Relaxed crystal structures

B5CN (C2), relaxed in PBE:
{"group": "C2", "cell": {"a": 9.348, "b": 5.37, "c": 5.102, "beta": 129.66}, "sites": [["B", "4c", 0.0067, 0.0026, 0.3422], ["C", "4c", 0.165, 0.1604, 0.3335], ["B", "4c", 0.1749, 0.8363, 0.3538], ["B", "4c", 0.2082, 0, 0.0879], ["B", "4c", 0.939, 0.2677, 0.0851], ["B", "4c", 0.9382, 0.7354, 0.077], ["N", "4c", 0.3783, 0.0005, 0.1289]]}

Si5C2N4 (P31m), relaxed in PBE:
{"group": "P31m", "cell": {"a": 5.29, "c": 4.953}, "sites": [["Si", "2b", "1/3", "2/3", 0], ["Si", "3c", 0.3323, 0, 0.5211], ["C", "2b", "1/3", "2/3", 0.3776], ["N", "1a", 0, 0, 0.4672], ["N", "3c", 0.4077, 0, 0.8671]]}

Si8C5N4 (P31m), relaxed in PBE:
{"group": "P31m", "cell": {"a": 5.295, "c": 7.448}, "sites": [["Si", "2b", "1/3", "2/3", 0], ["C", "2b", "1/3", "2/3", 0.2525], ["N", "1a", 0, 0, 0.2778], ["Si", "3c", 0.3232, 0, 0.3399], ["C", "3c", 0.3318, 0, 0.5943], ["Si", "3c", 0.6638, 0, 0.6809], ["N", "3c", 0.6134, 0, 0.916]]}

Si9C6N4 (Cm), relaxed in PBE:
{"group": "Cm", "cell": {"a": 5.302, "b": 15.323, "c": 5.005, "beta": 90.17}, "sites": [["Si", "4b", -0.0163, 0.2006, 0.0007], ["Si", "4b", 0, 0.4015, 0], ["N", "2a", -0.0047, 0, 0.4613], ["C", "4b", -0.0095, 0.1972, 0.3787], ["C", "4b", -0.0043, 0.4024, 0.3773], ["Si", "2a", 0.3256, 0, 0.5172], ["Si", "4b", 0.327, 0.1997, 0.502], ["Si", "4b", 0.3278, 0.4018, 0.5217], ["N", "2a", 0.3934, 0, 0.8641], ["C", "4b", 0.3174, 0.1958, 0.8802], ["N", "4b", 0.3034, 0.3844, 0.8697]]}

Al2(CN2)3 (C2/m), relaxed in PBE:
{"group": "C2/m", "cell": {"a": 5.481, "b": 9.525, "c": 4.97, "beta": 111.62}, "sites": [["Al", "4g", 0, 0.3363, 0], ["C", "2d", 0.5, 0, 0.5], ["C", "4h", 0, 0.1868, 0.5], ["N", "4i", 0.4738, 0, 0.2443], ["N", "8j", 0.8861, 0.1916, 0.2362]]}
